Relaxed structures from a DFT study of these cases:
- a 2-atom Al cluster on α-cristobalite SiO2(101) with 4.9 single silanols per nm²
- a single Al adatom on α-cristobalite SiO2(101) with 4.9 single silanols per nm²
- a 3-atom Al cluster on α-cristobalite SiO2(101) with 4.9 single silanols per nm²
- a 4-atom Al cluster on α-cristobalite SiO2(101) with 4.9 single silanols per nm²
- a 5-atom Al cluster on α-cristobalite SiO2(101) with 4.9 single silanols per nm²
- a 6-atom Al cluster on α-cristobalite SiO2(101) with 4.9 single silanols per nm²

They can include metastable forms and reference structures, such as a clean host or a free molecule. Learned potentials proposed many of the starting structures, and made any amorphous part.

A slab (Al4H16O64Si32), relaxed in PBEsol with the first 40 atoms held:
116
Lattice="12.8567 0 0 -2.0524 12.6918 0 0 0 26.8" pbc="T T F"
H 7.08 2.814 2
H 3.353 5.987 2
H -0.375 9.16 2
H 8.755 12.333 2
H 1.73 0.184 2.474
H 10.859 3.357 2.474
H 7.132 6.53 2.474
H 3.405 9.703 2.474
O 5.86 1.102 3.332
O 2.133 4.275 3.332
O 11.262 7.448 3.332
O 7.535 10.621 3.332
Si 6.589 2.542 3.355
Si 2.862 5.715 3.355
Si -0.866 8.888 3.355
Si 8.264 12.061 3.355
Si 2.254 0.294 3.843
O 9.267 0.518 3.774
Si 11.383 3.467 3.843
O 5.539 3.691 3.774
Si 7.656 6.64 3.843
O 1.812 6.864 3.774
Si 3.929 9.813 3.843
O 10.941 10.037 3.774
O 0 2.816 3.898
O 9.129 5.989 3.898
O 5.402 9.162 3.898
O 1.675 12.335 3.898
Si 5.232 0.017 4.345
O 2.383 1.84 4.29
Si 1.505 3.19 4.345
O 11.512 5.013 4.29
Si 10.634 6.363 4.345
O 7.785 8.186 4.29
Si 6.907 9.536 4.345
O 4.058 11.359 4.29
O 7.806 2.578 4.414
O 4.078 5.75 4.414
O 0.351 8.923 4.414
O 9.48 12.096 4.414
Si 9.107 1.722 4.864
O 10.42 2.67 4.882
Si 5.382 4.892 4.869
O 6.687 5.852 4.878
Si 1.646 8.059 4.859
O 2.956 9.017 4.883
Si 10.787 11.236 4.864
O -0.768 12.199 4.882
O 5.233 0.658 5.834
O 10.699 7.028 5.818
O 1.535 3.787 5.851
O 6.898 10.158 5.856
O 1.384 7.45 6.337
O 8.891 1.187 6.384
O 5.224 4.331 6.383
O 10.632 10.648 6.371
O 9.382 5.214 7.173
Si 4.649 0.406 7.32
Si 0.963 3.52 7.34
Si 10.087 6.673 7.266
O 5.536 8.457 7.335
O 0.247 2.066 7.401
Si 6.339 9.857 7.352
O 1.894 11.634 7.357
O 3.605 1.57 7.726
O -0.116 4.68 7.69
O 8.979 7.785 7.667
Si 1.986 7.574 7.841
O 5.347 11.057 7.836
Si 9.477 1.346 7.896
Si 5.757 4.522 7.915
O 3.449 6.895 7.89
Si -1.687 10.779 7.902
O 10.934 0.657 7.985
O 7.252 3.917 8.097
O -0.195 10.185 8.108
O 2.164 9.132 8.252
O 5.884 0.465 8.368
Si 12.447 1.015 8.449
O 9.628 2.887 8.379
O 2.154 3.626 8.433
Si 8.797 4.279 8.376
O 5.861 6.074 8.361
O 11.256 6.748 8.386
Si 4.909 7.394 8.41
O 7.574 9.83 8.41
Si 1.36 10.523 8.406
O -1.63 12.317 8.392
Si -0.317 5.847 8.801
Si 8.878 8.957 8.784
O 10.199 9.874 8.836
Si 5.125 12.315 8.824
O 8.467 0.573 8.908
Si 3.458 2.745 8.858
O 4.773 3.684 8.887
O 0.987 6.81 8.873
O 9 5.099 9.791
O 12.556 1.684 9.941
O 4.729 8.023 9.879
O 1.692 11.145 9.897
H 9.903 5.023 10.17
O -0.74 5.202 10.245
H 8.656 7.14 10.155
O 8.726 8.126 10.242
O 3.274 2.149 10.354
H 5.45 8.468 10.407
O 4.726 11.827 10.386
H -0.31 4.366 10.499
H 3.771 11.579 10.453
H 12.069 1.158 10.623
H 2.402 1.771 10.556
H 1.363 10.644 10.662
Al 8.445 11.669 11.385
Al 8.082 9.207 11.832
Al 5.997 11.246 11.839
Al 5.808 8.961 12.834

A slab (Al4H16O64Si32), relaxed in rev-vdW-DF2 with the first 40 atoms held:
116
Lattice="12.8567 0 0 -2.0524 12.6918 0 0 0 26.8" pbc="T T F"
H 7.08 2.814 2
H 3.353 5.987 2
H -0.375 9.16 2
H 8.755 12.333 2
H 1.73 0.184 2.474
H 10.859 3.357 2.474
H 7.132 6.53 2.474
H 3.405 9.703 2.474
O 5.86 1.102 3.332
O 2.133 4.275 3.332
O 11.262 7.448 3.332
O 7.535 10.621 3.332
Si 6.589 2.542 3.355
Si 2.862 5.715 3.355
Si -0.866 8.888 3.355
Si 8.264 12.061 3.355
Si 2.254 0.294 3.843
O 9.267 0.518 3.774
Si 11.383 3.467 3.843
O 5.539 3.691 3.774
Si 7.656 6.64 3.843
O 1.812 6.864 3.774
Si 3.929 9.813 3.843
O 10.941 10.037 3.774
O 0 2.816 3.898
O 9.129 5.989 3.898
O 5.402 9.162 3.898
O 1.675 12.335 3.898
Si 5.232 0.017 4.345
O 2.383 1.84 4.29
Si 1.505 3.19 4.345
O 11.512 5.013 4.29
Si 10.634 6.363 4.345
O 7.785 8.186 4.29
Si 6.907 9.536 4.345
O 4.058 11.359 4.29
O 7.806 2.578 4.414
O 4.078 5.75 4.414
O 0.351 8.923 4.414
O 9.48 12.096 4.414
Si 9.105 1.718 4.868
O 10.42 2.67 4.892
Si 5.38 4.889 4.875
O 6.689 5.851 4.889
Si 1.645 8.057 4.865
O 2.958 9.017 4.893
Si 10.784 11.234 4.868
O -0.766 12.196 4.893
O 5.237 0.665 5.835
O 1.542 3.809 5.847
O 10.695 7.031 5.822
O 6.901 10.173 5.854
O 1.377 7.435 6.34
O 8.886 1.154 6.379
O 5.211 4.303 6.381
O 10.605 10.628 6.367
O 9.38 5.214 7.193
Si 4.645 0.408 7.321
Si 0.959 3.533 7.334
Si 10.083 6.678 7.274
O 5.553 8.445 7.317
Si 6.331 9.865 7.347
O 0.248 2.07 7.367
O 1.891 11.631 7.354
O 3.592 1.57 7.724
O -0.124 4.69 7.693
O 8.969 7.793 7.674
Si 2.001 7.564 7.839
O 5.314 11.047 7.832
Si 9.499 1.309 7.883
Si 5.771 4.488 7.907
O 3.464 6.871 7.872
Si -1.68 10.764 7.888
O 10.96 0.613 7.962
O 7.262 3.857 8.066
O -0.194 10.132 8.054
O 2.193 9.128 8.242
O 9.664 2.858 8.349
O 5.898 6.05 8.336
O 5.879 0.475 8.378
Si 12.476 1.002 8.419
O 2.145 3.63 8.441
Si 8.803 4.237 8.371
O 11.251 6.758 8.401
Si 4.933 7.365 8.382
O 7.559 9.849 8.423
Si 1.352 10.504 8.39
O -1.577 12.312 8.358
Si -0.316 5.857 8.814
Si 8.868 8.974 8.785
O 10.188 9.899 8.848
Si 5.12 12.313 8.828
O 8.491 0.541 8.905
Si 3.45 2.744 8.864
O 4.775 3.678 8.896
O 1.001 6.811 8.884
O 8.966 5.022 9.812
O 12.581 1.679 9.909
O 4.752 7.994 9.859
O 1.618 11.132 9.892
H 9.845 4.938 10.234
H 8.628 7.196 10.207
O -0.725 5.215 10.266
O 8.714 8.178 10.262
O 3.271 2.135 10.36
H 5.475 8.421 10.386
O 4.763 11.829 10.401
H 3.819 11.574 10.51
H 12.11 1.166 10.61
H 2.412 1.733 10.573
H -0.242 4.426 10.565
H 1.277 10.631 10.65
Al 8.505 11.723 11.452
Al 8.176 9.241 11.957
Al 6.034 11.36 11.96
Al 5.811 8.987 12.826

A slab (Al4H16O64Si32), relaxed in PBEsol with the first 40 atoms held:
116
Lattice="12.8567 0 0 -2.0524 12.6918 0 0 0 26.8" pbc="T T F"
H 7.08 2.814 2
H 3.353 5.987 2
H -0.375 9.16 2
H 8.755 12.333 2
H 1.73 0.184 2.474
H 10.859 3.357 2.474
H 7.132 6.53 2.474
H 3.405 9.703 2.474
O 5.86 1.102 3.332
O 2.133 4.275 3.332
O 11.262 7.448 3.332
O 7.535 10.621 3.332
Si 6.589 2.542 3.355
Si 2.862 5.715 3.355
Si -0.866 8.888 3.355
Si 8.264 12.061 3.355
Si 2.254 0.294 3.843
O 9.267 0.518 3.774
Si 11.383 3.467 3.843
O 5.539 3.691 3.774
Si 7.656 6.64 3.843
O 1.812 6.864 3.774
Si 3.929 9.813 3.843
O 10.941 10.037 3.774
O 0 2.816 3.898
O 9.129 5.989 3.898
O 5.402 9.162 3.898
O 1.675 12.335 3.898
Si 5.232 0.017 4.345
O 2.383 1.84 4.29
Si 1.505 3.19 4.345
O 11.512 5.013 4.29
Si 10.634 6.363 4.345
O 7.785 8.186 4.29
Si 6.907 9.536 4.345
O 4.058 11.359 4.29
O 7.806 2.578 4.414
O 4.078 5.75 4.414
O 0.351 8.923 4.414
O 9.48 12.096 4.414
Si 9.101 1.719 4.867
O 10.417 2.667 4.882
Si 5.382 4.892 4.865
O 6.688 5.851 4.88
Si 1.65 8.062 4.867
O 2.96 9.016 4.881
Si 10.785 11.239 4.867
O -0.767 12.197 4.882
O 5.266 0.665 5.826
O 10.687 7.013 5.827
O 6.91 10.162 5.845
O 1.539 3.772 5.86
O 8.848 1.189 6.38
O 5.204 4.335 6.378
O 1.419 7.494 6.37
O 10.616 10.687 6.39
O 9.329 5.213 7.187
O 1.848 11.616 7.247
Si 4.635 0.376 7.286
Si 0.941 3.518 7.343
Si 10.057 6.661 7.267
O 5.479 8.474 7.274
Si 6.271 9.889 7.309
O 0.143 2.103 7.378
O 3.578 1.55 7.648
O 8.956 7.799 7.645
O -0.094 4.727 7.668
O 5.289 11.097 7.727
Si 9.388 1.323 7.909
Si 5.699 4.516 7.918
Si 1.949 7.651 7.903
Si -1.735 10.842 7.933
O 10.856 0.647 7.997
O 7.194 3.922 8.126
O 3.414 6.978 8.051
O -0.245 10.273 8.161
O 2.107 9.205 8.331
O 5.812 0.435 8.393
Si 12.354 1.07 8.448
O 9.549 2.868 8.395
Si 8.743 4.274 8.39
O 5.81 6.072 8.365
O 11.206 6.737 8.405
Si 4.93 7.434 8.406
O 7.501 9.868 8.385
Si 1.317 10.617 8.424
O 2.108 3.554 8.466
O -1.715 12.374 8.451
Si 8.814 9.003 8.706
Si 3.429 2.666 8.832
Si -0.34 5.858 8.805
O 10.121 9.924 8.843
O 8.396 0.53 8.917
O 4.689 3.692 8.87
O 0.925 6.868 8.896
Si 5.04 12.247 8.859
O 8.955 5.107 9.8
O 5.107 8.229 9.808
O 12.408 1.816 9.905
O 1.548 11.33 9.876
H 8.547 7.229 10.145
H 9.868 5.052 10.159
O -0.747 5.157 10.227
O 8.527 8.219 10.189
H 2.473 11.318 10.211
H 3.246 0.996 10.306
O 3.275 1.97 10.285
O 4.597 11.643 10.298
H -0.386 4.265 10.386
H 12.093 1.291 10.664
H 5.222 7.823 10.694
H 5.247 11.156 10.871
Al 7.578 9.16 11.596
Al 8.138 11.666 11.713
Al 5.894 8.531 13.357
Al 6.588 10.936 13.519

A slab (Al4H16O64Si32), relaxed in rev-vdW-DF2 with the first 40 atoms held:
116
Lattice="12.8567 0 0 -2.0524 12.6918 0 0 0 26.8" pbc="T T F"
H 7.08 2.814 2
H 3.353 5.987 2
H -0.375 9.16 2
H 8.755 12.333 2
H 1.73 0.184 2.474
H 10.859 3.357 2.474
H 7.132 6.53 2.474
H 3.405 9.703 2.474
O 5.86 1.102 3.332
O 2.133 4.275 3.332
O 11.262 7.448 3.332
O 7.535 10.621 3.332
Si 6.589 2.542 3.355
Si 2.862 5.715 3.355
Si -0.866 8.888 3.355
Si 8.264 12.061 3.355
Si 2.254 0.294 3.843
O 9.267 0.518 3.774
Si 11.383 3.467 3.843
O 5.539 3.691 3.774
Si 7.656 6.64 3.843
O 1.812 6.864 3.774
Si 3.929 9.813 3.843
O 10.941 10.037 3.774
O 0 2.816 3.898
O 9.129 5.989 3.898
O 5.402 9.162 3.898
O 1.675 12.335 3.898
Si 5.232 0.017 4.345
O 2.383 1.84 4.29
Si 1.505 3.19 4.345
O 11.512 5.013 4.29
Si 10.634 6.363 4.345
O 7.785 8.186 4.29
Si 6.907 9.536 4.345
O 4.058 11.359 4.29
O 7.806 2.578 4.414
O 4.078 5.75 4.414
O 0.351 8.923 4.414
O 9.48 12.096 4.414
Si 9.101 1.716 4.872
O 10.418 2.668 4.892
Si 5.379 4.889 4.871
O 6.689 5.85 4.89
Si 1.648 8.06 4.871
O 2.962 9.016 4.891
Si 10.783 11.236 4.871
O -0.766 12.196 4.893
O 5.261 0.673 5.828
O 10.682 7.014 5.833
O 6.916 10.177 5.842
O 1.541 3.794 5.855
O 8.85 1.155 6.378
O 5.187 4.313 6.378
O 1.41 7.471 6.367
O 10.598 10.658 6.383
O 9.336 5.208 7.208
Si 4.637 0.382 7.295
Si 0.935 3.529 7.336
Si 10.057 6.664 7.28
O 5.507 8.459 7.262
Si 6.273 9.893 7.306
O 1.86 11.612 7.259
O 0.156 2.098 7.351
O 3.567 1.546 7.671
O -0.116 4.724 7.675
O 8.946 7.799 7.663
O 5.262 11.081 7.724
Si 9.416 1.283 7.901
Si 5.714 4.484 7.912
Si 1.973 7.624 7.891
Si -1.715 10.812 7.915
O 10.888 0.603 7.976
O 3.44 6.936 8.006
O 7.205 3.859 8.084
O -0.23 10.205 8.105
O 5.854 6.047 8.349
O 2.153 9.183 8.307
O 5.821 0.444 8.403
Si 12.39 1.041 8.418
O 9.585 2.836 8.374
Si 8.749 4.228 8.383
O 11.208 6.746 8.421
Si 4.954 7.402 8.379
O 7.501 9.892 8.392
Si 1.324 10.577 8.407
O -1.651 12.356 8.409
O 2.103 3.571 8.464
Si 8.812 9.017 8.716
Si 3.42 2.677 8.846
Si -0.335 5.862 8.818
O 8.425 0.494 8.918
O 4.696 3.688 8.885
O 0.95 6.854 8.899
O 10.127 9.932 8.852
Si 5.044 12.24 8.863
O 8.912 5.027 9.819
O 5.098 8.197 9.791
O 12.449 1.776 9.882
O 1.491 11.266 9.882
H 9.796 4.952 10.233
H 8.518 7.281 10.198
O 8.535 8.267 10.221
O 3.258 2.001 10.313
O -0.723 5.174 10.254
H 2.394 11.258 10.262
O 4.613 11.631 10.308
H 3.143 1.036 10.356
H -0.296 4.325 10.467
H 12.143 1.251 10.645
H 5.166 7.763 10.663
H 5.269 11.159 10.878
Al 7.683 9.223 11.713
Al 8.205 11.754 11.814
Al 5.923 8.603 13.421
Al 6.602 11.038 13.612

A slab (Al5H16O64Si32, net moment 1 μB), relaxed in r2SCAN+rVV10 with the first 40 atoms held:
117
Lattice="12.8567 0 0 -2.0524 12.6918 0 0 0 26.8" pbc="T T F"
H 7.08 2.814 2
H 3.353 5.987 2
H -0.375 9.16 2
H 8.755 12.333 2
H 1.73 0.184 2.474
H 10.859 3.357 2.474
H 7.132 6.53 2.474
H 3.405 9.703 2.474
O 5.86 1.102 3.332
O 2.133 4.275 3.332
O 11.262 7.448 3.332
O 7.535 10.621 3.332
Si 6.589 2.542 3.355
Si 2.862 5.715 3.355
Si -0.866 8.888 3.355
Si 8.264 12.061 3.355
Si 2.254 0.294 3.843
O 9.267 0.518 3.774
Si 11.383 3.467 3.843
O 5.539 3.691 3.774
Si 7.656 6.64 3.843
O 1.812 6.864 3.774
Si 3.929 9.813 3.843
O 10.941 10.037 3.774
O 0 2.816 3.898
O 9.129 5.989 3.898
O 5.402 9.162 3.898
O 1.675 12.335 3.898
Si 5.232 0.017 4.345
O 2.383 1.84 4.29
Si 1.505 3.19 4.345
O 11.512 5.013 4.29
Si 10.634 6.363 4.345
O 7.785 8.186 4.29
Si 6.907 9.536 4.345
O 4.058 11.359 4.29
O 7.806 2.578 4.414
O 4.078 5.75 4.414
O 0.351 8.923 4.414
O 9.48 12.096 4.414
Si 10.779 11.241 4.842
Si 9.107 1.722 4.857
O 10.41 2.675 4.864
Si 5.375 4.892 4.858
O 6.681 5.846 4.866
Si 1.646 8.064 4.851
O 2.956 9.013 4.868
O -0.771 12.19 4.868
O 5.273 0.632 5.836
O 1.554 3.831 5.821
O 10.678 7.003 5.824
O 6.931 10.118 5.858
O 1.389 7.493 6.338
O 10.546 10.667 6.332
O 8.931 1.176 6.367
O 5.169 4.339 6.364
O 0.165 2.078 7.195
O 9.236 5.265 7.173
Si 4.664 0.343 7.304
Si 0.906 3.518 7.259
Si 10.022 6.675 7.252
O 5.498 8.454 7.315
Si 6.293 9.863 7.32
O 1.864 11.597 7.271
O -0.16 4.679 7.607
O 8.974 7.854 7.624
O 3.611 1.52 7.654
O 5.311 11.081 7.689
Si -1.739 10.838 7.832
Si 9.434 1.361 7.9
Si 5.654 4.5 7.902
Si 1.904 7.625 7.865
O 3.371 6.965 7.982
O -0.281 10.18 7.952
O 10.915 0.75 8.093
O 7.143 3.903 8.077
O 9.534 2.919 8.334
Si 8.679 4.286 8.349
O 2.044 9.165 8.334
O -1.63 12.379 8.287
O 5.835 0.376 8.413
Si 12.467 1.084 8.356
O 2.065 3.539 8.384
O 5.742 6.049 8.365
O 11.163 6.675 8.393
Si 4.869 7.411 8.385
O 7.473 9.82 8.444
Si 1.239 10.57 8.359
Si 8.839 9.03 8.71
Si 3.372 2.666 8.774
O 4.645 3.663 8.846
Si -0.377 5.803 8.752
O 0.89 6.803 8.821
O 10.088 10.027 8.794
Si 5.111 12.231 8.825
O 8.412 0.565 8.85
O -0.174 1.809 9.8
O 8.832 5.093 9.766
O 4.936 8.171 9.822
O 1.369 11.341 9.778
H 0.697 1.694 10.207
O 3.005 1.984 10.203
H 9.668 4.993 10.241
O -0.699 5.074 10.171
H 8.609 7.315 10.171
O 8.833 8.265 10.213
H -0.388 4.167 10.285
O 4.985 11.585 10.295
H 3.422 1.142 10.419
H 4.71 10.666 10.37
H 4.36 7.864 10.535
H 1.086 10.873 10.584
Al 10.004 8.676 11.787
Al 1.568 8.128 12.04
Al 10.74 11.136 12.017
Al -0.878 7.276 12.367
Al -0.148 9.803 12.808

A slab (Al5H16O64Si32, net moment 1 μB), relaxed in r2SCAN+rVV10 with the first 40 atoms held:
117
Lattice="12.8567 0 0 -2.0524 12.6918 0 0 0 26.8" pbc="T T F"
H 7.08 2.814 2
H 3.353 5.987 2
H -0.375 9.16 2
H 8.755 12.333 2
H 1.73 0.184 2.474
H 10.859 3.357 2.474
H 7.132 6.53 2.474
H 3.405 9.703 2.474
O 5.86 1.102 3.332
O 2.133 4.275 3.332
O 11.262 7.448 3.332
O 7.535 10.621 3.332
Si 6.589 2.542 3.355
Si 2.862 5.715 3.355
Si -0.866 8.888 3.355
Si 8.264 12.061 3.355
Si 2.254 0.294 3.843
O 9.267 0.518 3.774
Si 11.383 3.467 3.843
O 5.539 3.691 3.774
Si 7.656 6.64 3.843
O 1.812 6.864 3.774
Si 3.929 9.813 3.843
O 10.941 10.037 3.774
O 0 2.816 3.898
O 9.129 5.989 3.898
O 5.402 9.162 3.898
O 1.675 12.335 3.898
Si 5.232 0.017 4.345
O 2.383 1.84 4.29
Si 1.505 3.19 4.345
O 11.512 5.013 4.29
Si 10.634 6.363 4.345
O 7.785 8.186 4.29
Si 6.907 9.536 4.345
O 4.058 11.359 4.29
O 7.806 2.578 4.414
O 4.078 5.75 4.414
O 0.351 8.923 4.414
O 9.48 12.096 4.414
Si 10.782 11.241 4.848
Si 9.103 1.721 4.854
O 10.41 2.671 4.866
Si 5.378 4.892 4.851
O 6.68 5.85 4.866
Si 1.647 8.062 4.851
O 2.954 9.015 4.867
O -0.773 12.194 4.867
O 5.241 0.66 5.824
O 1.542 3.812 5.833
O 10.687 7.015 5.818
O 6.925 10.145 5.845
O 5.193 4.314 6.346
O 1.419 7.471 6.336
O 10.593 10.667 6.348
O 8.885 1.168 6.357
O 9.306 5.249 7.177
Si 4.627 0.394 7.292
O 0.162 2.114 7.283
Si 0.928 3.541 7.298
Si 10.049 6.683 7.253
O 5.48 8.503 7.299
Si 6.29 9.901 7.309
O 1.844 11.639 7.278
O -0.113 4.729 7.642
O 8.965 7.834 7.62
O 3.586 1.569 7.672
O 5.321 11.122 7.693
Si 9.431 1.331 7.874
Si 5.709 4.506 7.869
Si 1.951 7.637 7.856
Si -1.728 10.843 7.865
O 10.897 0.674 7.998
O 3.414 6.968 8.003
O 7.195 3.901 8.055
O -0.257 10.224 8.058
O 9.57 2.884 8.314
Si 8.734 4.263 8.337
O 5.82 6.068 8.276
O 2.11 9.194 8.251
O -1.658 12.383 8.326
O 5.822 0.435 8.374
Si 12.417 1.079 8.374
O 2.095 3.572 8.411
O 11.195 6.728 8.386
Si 4.926 7.412 8.358
O 7.491 9.855 8.407
Si 1.287 10.58 8.376
Si 8.829 9.023 8.692
Si 3.422 2.722 8.809
O 4.694 3.719 8.836
Si -0.344 5.865 8.773
O 0.925 6.867 8.843
O 10.108 9.981 8.795
Si 5.071 12.28 8.806
O 8.419 0.556 8.864
O -0.281 1.827 9.807
O 8.904 5.05 9.766
O 5.083 8.121 9.81
O 1.405 11.206 9.866
H 8.583 7.279 10.126
H 9.764 4.946 10.196
O -0.702 5.176 10.2
O 8.708 8.245 10.183
H 2.286 11.332 10.241
O 3.308 2.11 10.297
O 4.688 11.659 10.25
H -0.292 4.326 10.397
H 2.65 1.432 10.469
H 12.195 1.379 10.589
H 4.851 7.639 10.607
H 5.37 11.21 10.768
Al -1.384 9.95 11.929
Al 9.02 9.066 11.966
Al 9.881 0.547 12.099
Al 9.888 11.851 12.376
Al 7.471 10.803 12.804

A slab (Al5H16O64Si32, net moment 1 μB), relaxed in r2SCAN+rVV10 with the first 40 atoms held:
117
Lattice="12.8567 0 0 -2.0524 12.6918 0 0 0 26.8" pbc="T T F"
H 7.08 2.814 2
H 3.353 5.987 2
H -0.375 9.16 2
H 8.755 12.333 2
H 1.73 0.184 2.474
H 10.859 3.357 2.474
H 7.132 6.53 2.474
H 3.405 9.703 2.474
O 5.86 1.102 3.332
O 2.133 4.275 3.332
O 11.262 7.448 3.332
O 7.535 10.621 3.332
Si 6.589 2.542 3.355
Si 2.862 5.715 3.355
Si -0.866 8.888 3.355
Si 8.264 12.061 3.355
Si 2.254 0.294 3.843
O 9.267 0.518 3.774
Si 11.383 3.467 3.843
O 5.539 3.691 3.774
Si 7.656 6.64 3.843
O 1.812 6.864 3.774
Si 3.929 9.813 3.843
O 10.941 10.037 3.774
O 0 2.816 3.898
O 9.129 5.989 3.898
O 5.402 9.162 3.898
O 1.675 12.335 3.898
Si 5.232 0.017 4.345
O 2.383 1.84 4.29
Si 1.505 3.19 4.345
O 11.512 5.013 4.29
Si 10.634 6.363 4.345
O 7.785 8.186 4.29
Si 6.907 9.536 4.345
O 4.058 11.359 4.29
O 7.806 2.578 4.414
O 4.078 5.75 4.414
O 0.351 8.923 4.414
O 9.48 12.096 4.414
Si 9.106 1.719 4.85
Si 1.655 8.07 4.85
O 10.407 2.676 4.865
Si 5.378 4.888 4.85
O 6.675 5.853 4.868
O 2.958 9.023 4.865
Si 10.775 11.235 4.855
O -0.774 12.187 4.866
O 5.273 0.648 5.829
O 1.496 3.823 5.834
O 10.663 7.007 5.824
O 6.919 10.186 5.818
O 8.911 1.137 6.341
O 5.186 4.292 6.34
O 10.539 10.644 6.34
O 1.51 7.518 6.361
O 9.191 5.349 7.226
Si 4.617 0.424 7.284
O 0.137 2.151 7.332
Si 0.882 3.587 7.312
Si 9.999 6.751 7.268
O 5.524 8.559 7.331
Si 6.29 9.995 7.28
O 1.754 11.715 7.268
O 3.612 1.646 7.599
O 8.979 7.961 7.606
O 5.265 11.187 7.61
O -0.147 4.781 7.678
Si 9.438 1.358 7.858
Si 5.697 4.481 7.864
Si 1.956 7.753 7.898
Si 11.079 10.826 7.858
O -0.306 10.181 7.987
O 10.89 0.695 8.058
O 7.171 3.878 8.086
O 9.587 2.928 8.209
O 5.819 6.069 8.197
O 3.435 7.134 8.183
O -1.643 12.384 8.244
Si 8.713 4.275 8.347
Si 4.995 7.428 8.334
O 2.083 9.309 8.309
O 5.776 0.441 8.414
Si 12.425 1.067 8.402
O 2.083 3.64 8.394
O 11.148 6.742 8.402
O 7.481 10.018 8.365
Si 1.192 10.665 8.366
Si 8.757 9.1 8.735
O 8.371 0.639 8.836
Si 3.379 2.748 8.766
Si -0.353 5.94 8.796
O 0.897 6.968 8.813
Si 5.07 12.306 8.772
O 4.66 3.743 8.852
O 10.069 10.032 8.854
O 8.898 4.936 9.824
O 1.295 11.441 9.787
O 12.508 1.641 9.909
O 5.313 7.997 9.906
H 6.266 8.192 10.08
O 8.264 8.39 10.127
O 4.93 11.47 10.149
O 3.058 2.013 10.175
H 3.323 1.089 10.269
H 0.51 1.882 10.271
H 9.742 4.784 10.264
O -0.567 5.298 10.264
H 8.724 7.598 10.426
H 1.26 10.922 10.614
H 0.006 5.634 10.974
H 4.936 11.9 11.006
Al 4.215 8.06 11.479
Al 1.157 8.347 11.832
Al 2.589 6.345 12.413
Al 2.882 10.034 12.794
Al 4.309 8.174 13.925

A slab (Al5H16O64Si32, net moment 1 μB), relaxed in r2SCAN+rVV10 with the first 40 atoms held:
117
Lattice="12.8567 0 0 -2.0524 12.6918 0 0 0 26.8" pbc="T T F"
H 7.08 2.814 2
H 3.353 5.987 2
H -0.375 9.16 2
H 8.755 12.333 2
H 1.73 0.184 2.474
H 10.859 3.357 2.474
H 7.132 6.53 2.474
H 3.405 9.703 2.474
O 5.86 1.102 3.332
O 2.133 4.275 3.332
O 11.262 7.448 3.332
O 7.535 10.621 3.332
Si 6.589 2.542 3.355
Si 2.862 5.715 3.355
Si -0.866 8.888 3.355
Si 8.264 12.061 3.355
Si 2.254 0.294 3.843
O 9.267 0.518 3.774
Si 11.383 3.467 3.843
O 5.539 3.691 3.774
Si 7.656 6.64 3.843
O 1.812 6.864 3.774
Si 3.929 9.813 3.843
O 10.941 10.037 3.774
O 0 2.816 3.898
O 9.129 5.989 3.898
O 5.402 9.162 3.898
O 1.675 12.335 3.898
Si 5.232 0.017 4.345
O 2.383 1.84 4.29
Si 1.505 3.19 4.345
O 11.512 5.013 4.29
Si 10.634 6.363 4.345
O 7.785 8.186 4.29
Si 6.907 9.536 4.345
O 4.058 11.359 4.29
O 7.806 2.578 4.414
O 4.078 5.75 4.414
O 0.351 8.923 4.414
O 9.48 12.096 4.414
Si 10.782 11.24 4.849
Si 9.102 1.721 4.853
O 10.41 2.671 4.866
Si 5.378 4.892 4.851
O 6.68 5.85 4.865
Si 1.647 8.063 4.852
O 2.954 9.015 4.866
O -0.774 12.195 4.867
O 5.244 0.664 5.821
O 1.541 3.804 5.836
O 10.695 7.015 5.818
O 6.913 10.148 5.845
O 5.197 4.31 6.344
O 1.421 7.479 6.34
O 10.596 10.662 6.348
O 8.883 1.171 6.355
O 9.303 5.253 7.171
Si 10.055 6.68 7.25
Si 4.624 0.391 7.284
O 0.139 2.135 7.308
Si 0.929 3.547 7.306
O 5.474 8.504 7.302
Si 6.276 9.906 7.311
O 1.835 11.638 7.258
O -0.099 4.749 7.642
O 8.975 7.838 7.611
O 3.581 1.565 7.661
O 5.312 11.125 7.71
Si 9.428 1.333 7.872
Si 5.708 4.505 7.868
Si 1.952 7.648 7.861
Si -1.723 10.85 7.864
O 10.892 0.668 7.99
O 3.411 6.972 8.011
O 7.196 3.905 8.06
O -0.256 10.227 8.064
O 9.574 2.888 8.309
Si 8.736 4.265 8.334
O 5.818 6.068 8.268
O 2.114 9.204 8.257
O -1.653 12.393 8.311
O 5.812 0.429 8.371
Si 12.407 1.078 8.383
O 2.099 3.57 8.417
O 11.192 6.729 8.391
Si 4.925 7.412 8.363
O 7.49 9.856 8.399
Si 1.289 10.59 8.373
Si 8.832 9.034 8.666
Si 3.425 2.712 8.806
O 4.691 3.719 8.832
Si -0.339 5.876 8.778
O 0.921 6.886 8.85
O 10.098 10.005 8.8
Si 5.065 12.287 8.824
O 8.41 0.57 8.862
O 12.549 1.782 9.838
O 8.92 5.059 9.76
O 5.093 8.116 9.814
O 1.423 11.243 9.851
H 8.672 7.285 10.139
H 9.777 4.938 10.192
O -0.699 5.183 10.203
O 8.725 8.261 10.174
H 2.304 11.315 10.239
O 3.316 2.083 10.286
O 4.692 11.684 10.272
H 2.826 1.265 10.407
H -0.269 4.347 10.417
H 12.297 1.222 10.598
H 4.83 7.657 10.613
H 5.396 11.454 10.904
Al 8.151 12.211 11.697
Al 8.878 9.185 11.857
Al 10.527 11.341 12.262
Al 7.025 10.42 13.061
Al 9.7 9.674 14.108
